Relaxed structures: I4/mmm SnF4(001) on F-43m CdTe(100)

5 cells of SnF4(001) on 4 of CdTe(100), with [2-10] along [01-1]; the film is strained by +1.6% and +1.6% in the plane and −0.2% along its normal. The learned potential PET-MAD placed the film on the substrate, for up to three pairs of terminations. DFT then relaxed up to 6 Å on each side of the interface, with the rest of the substrate held and the rest of the film rigid, and the same atoms of each slab alone.

The interface (28 Cd, 100 F, 25 Sn and 28 Te atoms), relaxed in r2SCAN+rVV10:
181
Lattice="0 9.2304 0 -9.2304 0 0 0 0 56" pbc="T T F"
Cd -6.926 2.304 7.252
Te -4.296 2.308 7.284
Te -0.323 2.311 7.288
Te -8.912 6.923 7.284
Te -4.938 6.926 7.288
Cd -2.311 6.919 7.252
Cd -4.615 0.003 8.967
Cd 0 0.001 8.964
Cd -4.615 4.616 8.964
Cd 0 4.618 8.967
Te -6.925 0.015 10.614
Te -6.922 4.602 10.614
Te -2.309 4.63 10.614
Te -2.307 9.217 10.614
Cd -6.923 2.308 12.239
Cd -2.308 2.308 12.239
Cd -6.923 6.923 12.239
Cd -2.308 6.923 12.239
Te -4.615 2.308 13.871
Te 0 2.308 13.871
Te -4.615 6.923 13.871
Te 0 6.923 13.871
Cd -4.615 0 15.503
Cd 0 0 15.503
Cd -4.615 4.615 15.503
Cd 0 4.615 15.503
Te -6.923 0 17.134
Te -2.308 0 17.134
Te -6.923 4.615 17.134
Te -2.308 4.615 17.134
Cd -6.923 2.308 18.766
Cd -2.308 2.308 18.766
Cd -6.923 6.923 18.766
Cd -2.308 6.923 18.766
Te -4.615 2.308 20.398
Te 0 2.308 20.398
Te -4.615 6.923 20.398
Te 0 6.923 20.398
Cd -4.615 0 22.029
Cd 0 0 22.029
Cd -4.615 4.615 22.029
Cd 0 4.615 22.029
Te -2.317 0.035 23.648
Te -6.937 4.575 23.649
Te -2.29 4.551 23.642
Te -6.912 0.051 23.654
Cd -6.985 6.93 25.233
Cd -2.325 6.9 25.211
Cd -6.878 2.32 25.404
Cd -2.234 2.295 25.397
Te -4.649 6.422 26.801
Te -0.056 7.394 26.863
Te -4.545 2.47 27.049
Te -9.173 2.132 27.087
Cd -4.591 9.044 27.284
Cd -9.217 4.781 27.385
F -1.003 0.269 29.638
F -6.505 2.118 29.643
F -2.631 4.075 29.59
F -8.31 5.718 29.635
F -4.597 7.916 29.663
F -1.844 2.174 31.45
F -4.601 3.101 31.391
F -3.704 5.877 31.394
F -6.451 6.788 31.407
F -9.194 7.698 31.432
F -5.538 0.336 31.538
Sn -0.918 0.321 31.519
F -8.314 1.248 31.47
Sn -6.458 2.172 31.527
F -7.363 4.018 31.489
Sn -2.759 4.025 31.474
F -0.908 4.955 31.497
Sn -8.291 5.857 31.538
F -2.759 8.615 31.538
Sn -4.609 7.723 31.558
F -0.894 0.321 33.405
F -3.678 1.247 33.433
F -6.44 2.196 33.414
F -9.222 3.1 33.433
F -2.79 4.031 33.361
F -5.527 4.946 33.432
F -8.273 5.881 33.425
F -1.831 6.787 33.433
F -4.626 7.671 33.444
F -7.368 8.632 33.432
F -5.525 0.327 35.326
F -8.294 1.25 35.325
Sn -3.678 1.25 35.326
F -1.833 2.174 35.326
Sn -9.217 3.096 35.326
F -4.602 3.096 35.325
F -7.371 4.02 35.326
Sn -5.524 4.942 35.326
F -0.91 4.942 35.325
F -3.679 5.866 35.326
F -6.448 6.788 35.325
Sn -1.832 6.788 35.326
F -9.217 7.712 35.326
Sn -7.37 8.634 35.326
F -2.756 8.634 35.325
F -0.91 0.328 37.226
F -3.679 1.25 37.221
F -6.449 2.174 37.226
F -9.217 3.097 37.221
F -2.756 4.02 37.226
F -5.525 4.943 37.221
F -8.295 5.866 37.226
F -1.833 6.789 37.221
F -4.603 7.712 37.226
F -7.371 8.635 37.221
F -5.525 0.327 39.121
Sn -0.909 0.327 39.122
F -8.294 1.25 39.121
Sn -6.448 2.173 39.122
F -1.833 2.173 39.121
F -4.602 3.097 39.121
F -7.372 4.019 39.121
Sn -2.755 4.019 39.122
F -0.91 4.943 39.121
Sn -8.294 5.865 39.122
F -3.679 5.865 39.121
F -6.448 6.789 39.121
F -9.218 7.711 39.121
Sn -4.601 7.711 39.122
F -2.756 8.635 39.121
F -0.91 0.327 41.017
F -3.679 1.251 41.022
F -6.448 2.173 41.017
F -9.218 3.097 41.022
F -2.756 4.019 41.017
F -5.526 4.943 41.022
F -8.294 5.866 41.017
F -1.833 6.789 41.022
F -4.602 7.712 41.017
F -7.372 8.635 41.022
F -5.525 0.327 42.917
F -8.294 1.25 42.917
Sn -3.678 1.25 42.917
F -1.833 2.174 42.917
Sn -9.217 3.096 42.917
F -4.602 3.096 42.917
F -7.371 4.02 42.917
Sn -5.524 4.942 42.917
F -0.91 4.942 42.917
F -3.679 5.866 42.917
F -6.448 6.788 42.917
Sn -1.832 6.788 42.917
F -9.217 7.712 42.917
Sn -7.37 8.634 42.917
F -2.756 8.634 42.917
F -3.685 1.247 44.805
F -9.223 3.093 44.805
F -5.531 4.939 44.805
F -1.839 6.785 44.805
F -7.377 8.632 44.805
F -0.916 0.328 44.946
F -6.454 2.174 44.946
F -2.762 4.02 44.946
F -8.3 5.866 44.946
F -4.608 7.712 44.946
F -5.528 0.322 46.845
Sn -0.913 0.32 46.832
F -8.3 1.247 46.844
Sn -6.451 2.166 46.832
F -1.836 2.168 46.845
F -4.607 3.093 46.844
F -7.375 4.014 46.845
Sn -2.759 4.012 46.832
F -0.915 4.939 46.844
Sn -8.297 5.858 46.832
F -3.682 5.86 46.845
F -6.454 6.785 46.844
F -9.22 7.706 46.845
Sn -4.605 7.705 46.832
F -2.761 8.631 46.844
F -0.916 0.323 48.708
F -6.454 2.169 48.708
F -2.762 4.015 48.708
F -8.3 5.861 48.708
F -4.608 7.708 48.708

The strained slab of I4/mmm SnF4(001) alone (100 F and 25 Sn atoms), relaxed in r2SCAN+rVV10:
125
Lattice="0 9.2304 0 -9.2304 0 0 0 0 33.6" pbc="T T F"
F -0.899 0.322 7.26
F -6.436 2.169 7.26
F -2.745 4.014 7.26
F -8.285 5.859 7.26
F -4.591 7.706 7.26
F -5.512 0.322 9.112
Sn -0.898 0.322 9.129
F -8.281 1.244 9.113
Sn -6.436 2.168 9.129
F -1.82 2.168 9.113
F -4.589 3.09 9.111
F -7.359 4.014 9.111
Sn -2.744 4.014 9.129
F -0.897 4.936 9.112
Sn -8.283 5.86 9.129
F -3.667 5.86 9.113
F -6.435 6.781 9.112
F -9.206 7.706 9.111
Sn -4.59 7.706 9.129
F -2.743 8.627 9.112
F -0.898 0.325 11.014
F -6.435 2.171 11.014
F -2.743 4.017 11.014
F -8.285 5.863 11.014
F -4.59 7.708 11.014
F -3.666 1.25 11.119
F -9.206 3.095 11.119
F -5.511 4.942 11.119
F -1.819 6.787 11.119
F -7.358 8.633 11.119
F -5.512 0.326 13.004
F -8.281 1.248 13.004
Sn -3.665 1.249 13.004
F -1.819 2.172 13.004
Sn -9.203 3.095 13.004
F -4.589 3.095 13.004
F -7.358 4.018 13.004
Sn -5.511 4.941 13.004
F -0.897 4.941 13.004
F -3.666 5.864 13.004
F -6.435 6.787 13.004
Sn -1.819 6.787 13.004
F -9.204 7.71 13.004
Sn -7.357 8.633 13.004
F -2.743 8.633 13.004
F -0.897 0.326 14.904
F -3.665 1.249 14.9
F -6.435 2.172 14.904
F -9.204 3.095 14.9
F -2.743 4.019 14.904
F -5.511 4.941 14.9
F -8.281 5.865 14.904
F -1.819 6.787 14.9
F -4.589 7.711 14.904
F -7.358 8.633 14.9
F -5.512 0.325 16.799
Sn -0.896 0.326 16.8
F -8.281 1.249 16.8
Sn -6.434 2.172 16.8
F -1.82 2.171 16.799
F -4.589 3.095 16.8
F -7.358 4.018 16.799
Sn -2.742 4.018 16.8
F -0.896 4.941 16.8
Sn -8.28 5.864 16.8
F -3.666 5.864 16.799
F -6.435 6.787 16.8
F -9.204 7.71 16.799
Sn -4.588 7.71 16.8
F -2.743 8.633 16.8
F -0.896 0.326 18.695
F -3.666 1.25 18.7
F -6.434 2.172 18.695
F -9.204 3.096 18.7
F -2.742 4.018 18.695
F -5.512 4.942 18.7
F -8.281 5.864 18.695
F -1.82 6.788 18.7
F -4.588 7.71 18.695
F -7.358 8.634 18.7
F -5.512 0.326 20.596
F -8.281 1.248 20.595
Sn -3.665 1.249 20.596
F -1.819 2.172 20.596
Sn -9.203 3.095 20.596
F -4.589 3.095 20.595
F -7.358 4.018 20.596
Sn -5.511 4.941 20.596
F -0.897 4.941 20.595
F -3.666 5.864 20.596
F -6.435 6.787 20.595
Sn -1.819 6.787 20.596
F -9.204 7.71 20.596
Sn -7.357 8.633 20.596
F -2.743 8.633 20.595
F -3.671 1.246 22.483
F -9.21 3.092 22.483
F -5.517 4.938 22.483
F -1.825 6.784 22.483
F -7.363 8.63 22.483
F -0.902 0.327 22.624
F -6.441 2.173 22.624
F -2.749 4.019 22.624
F -8.287 5.865 22.624
F -4.595 7.711 22.624
F -5.515 0.321 24.524
Sn -0.899 0.319 24.511
F -8.286 1.246 24.523
Sn -6.438 2.165 24.511
F -1.823 2.167 24.524
F -4.594 3.092 24.523
F -7.361 4.013 24.524
Sn -2.745 4.011 24.511
F -0.902 4.938 24.523
Sn -8.284 5.857 24.511
F -3.669 5.859 24.524
F -6.44 6.784 24.523
F -9.207 7.705 24.524
Sn -4.592 7.703 24.511
F -2.748 8.63 24.523
F -0.903 0.322 26.386
F -6.441 2.168 26.386
F -2.749 4.014 26.386
F -8.287 5.86 26.386
F -4.595 7.706 26.386

The interface (28 Cd, 100 F, 25 Sn and 28 Te atoms), relaxed in r2SCAN+rVV10:
181
Lattice="0 9.2304 0 -9.2304 0 0 0 0 57.6" pbc="T T F"
Te -0.024 2.299 6.957
Te -4.64 6.915 6.957
Cd -9.229 0.595 9.028
Cd -9.217 4.02 9.018
Cd -4.614 5.21 9.028
Cd -4.602 8.635 9.018
Te -6.919 0.006 10.542
Te -2.304 4.622 10.542
Te -2.306 0.007 10.553
Te -6.921 4.622 10.553
Cd -6.899 2.311 12.197
Cd -2.329 2.32 12.199
Cd -6.945 6.935 12.199
Cd -2.283 6.926 12.197
Te -4.615 2.308 13.819
Te 0 2.308 13.819
Te -4.615 6.923 13.819
Te 0 6.923 13.819
Cd -4.615 0 15.451
Cd 0 0 15.451
Cd -4.615 4.615 15.451
Cd 0 4.615 15.451
Te -6.923 0 17.083
Te -2.308 0 17.083
Te -6.923 4.615 17.083
Te -2.308 4.615 17.083
Cd -6.923 2.308 18.715
Cd -2.308 2.308 18.715
Cd -6.923 6.923 18.715
Cd -2.308 6.923 18.715
Te -4.615 2.308 20.346
Te 0 2.308 20.346
Te -4.615 6.923 20.346
Te 0 6.923 20.346
Cd -4.615 0 21.978
Cd 0 0 21.978
Cd -4.615 4.615 21.978
Cd 0 4.615 21.978
Te -6.923 0 23.61
Te -2.308 0 23.61
Te -6.923 4.615 23.61
Te -2.308 4.615 23.61
Cd -6.873 6.911 25.197
Cd -2.39 6.932 25.197
Cd -6.896 2.329 25.297
Cd -2.318 2.287 25.297
Te -0.017 7.006 26.642
Te -4.63 6.822 26.84
Te -9.221 2.406 27.012
Te -4.609 2.217 27.089
Cd -8.875 0 28.403
Cd -3.915 4.561 28.512
Cd -0.307 4.847 28.45
Cd -5.3 9.049 28.491
Te -2.161 5.796 30.136
Te -7.202 8.028 30.112
F -2.987 2.95 31.547
F -8.277 4.94 31.477
F -4.695 6.9 31.546
F -1.087 8.865 31.482
F -6.395 1.624 31.55
F -0.071 6.902 33.215
F -8.368 0.449 33.28
F -1.004 4.121 33.274
F -3.788 5.038 33.344
F -5.583 8.767 33.346
Sn -6.526 1.376 33.417
F -1.888 1.364 33.434
F -7.485 3.21 33.438
Sn -2.848 3.197 33.415
Sn -8.387 5.05 33.364
F -6.539 5.984 33.355
Sn -4.688 6.902 33.432
F -2.836 7.821 33.351
Sn -0.987 8.753 33.367
F -4.687 2.287 33.526
F -8.44 5.11 35.248
F -3.749 0.431 35.331
F -6.578 1.316 35.304
F -0.071 2.288 35.331
F -2.794 3.264 35.301
F -5.622 4.151 35.331
F -1.927 5.992 35.327
F -4.686 6.904 35.314
F -7.445 7.819 35.327
F -0.937 8.698 35.251
F -8.379 0.443 37.221
Sn -3.763 0.444 37.221
F -1.917 1.367 37.221
F -4.687 2.289 37.221
Sn -0.07 2.29 37.221
F -7.455 3.213 37.221
Sn -5.609 4.136 37.221
F -0.994 4.136 37.221
F -3.763 5.059 37.221
F -6.533 5.982 37.221
Sn -1.917 5.982 37.221
F -0.071 6.905 37.221
Sn -7.455 7.828 37.221
F -2.841 7.828 37.221
F -5.609 8.751 37.221
F -3.763 0.444 39.116
F -6.533 1.367 39.121
F -0.071 2.29 39.116
F -2.841 3.213 39.121
F -5.609 4.136 39.116
F -8.379 5.059 39.121
F -1.917 5.982 39.116
F -4.687 6.906 39.121
F -7.455 7.828 39.116
F -0.995 8.752 39.121
F -8.379 0.444 41.017
Sn -6.532 1.367 41.017
F -1.917 1.366 41.016
F -4.686 2.29 41.017
F -7.456 3.213 41.016
Sn -2.84 3.213 41.017
F -0.994 4.136 41.017
Sn -8.378 5.059 41.017
F -3.764 5.059 41.016
F -6.532 5.982 41.017
Sn -4.686 6.905 41.017
F -0.071 6.905 41.016
F -2.84 7.828 41.017
F -5.61 8.751 41.016
Sn -0.994 8.751 41.017
F -3.764 0.444 42.917
F -6.532 1.367 42.912
F -0.071 2.29 42.917
F -2.84 3.213 42.912
F -5.61 4.136 42.917
F -8.378 5.059 42.912
F -1.918 5.983 42.917
F -4.686 6.905 42.912
F -7.456 7.829 42.917
F -0.994 8.751 42.912
F -8.379 0.443 44.812
Sn -3.763 0.444 44.813
F -1.917 1.367 44.812
F -4.687 2.289 44.812
Sn -0.07 2.29 44.813
F -7.455 3.213 44.812
Sn -5.609 4.136 44.813
F -0.994 4.136 44.812
F -3.763 5.059 44.812
F -6.533 5.982 44.812
Sn -1.917 5.982 44.813
F -0.071 6.905 44.812
Sn -7.455 7.828 44.813
F -2.841 7.828 44.812
F -5.609 8.751 44.812
F -3.769 0.441 46.7
F -0.077 2.287 46.7
F -5.615 4.133 46.7
F -1.923 5.979 46.7
F -7.461 7.825 46.7
F -6.538 1.368 46.841
F -2.846 3.214 46.841
F -8.384 5.06 46.841
F -4.692 6.906 46.841
F -1 8.752 46.841
F -8.384 0.441 48.739
Sn -6.535 1.36 48.728
F -1.921 1.362 48.74
F -4.692 2.287 48.739
F -7.459 3.208 48.74
Sn -2.843 3.206 48.728
F -1 4.133 48.739
Sn -8.382 5.052 48.728
F -3.767 5.054 48.74
F -6.538 5.979 48.739
Sn -4.689 6.898 48.728
F -0.074 6.9 48.74
F -2.846 7.825 48.739
F -5.613 8.746 48.74
Sn -0.997 8.744 48.728
F -6.539 1.363 50.603
F -2.846 3.209 50.603
F -8.385 5.055 50.603
F -4.692 6.901 50.603
F -1 8.747 50.603
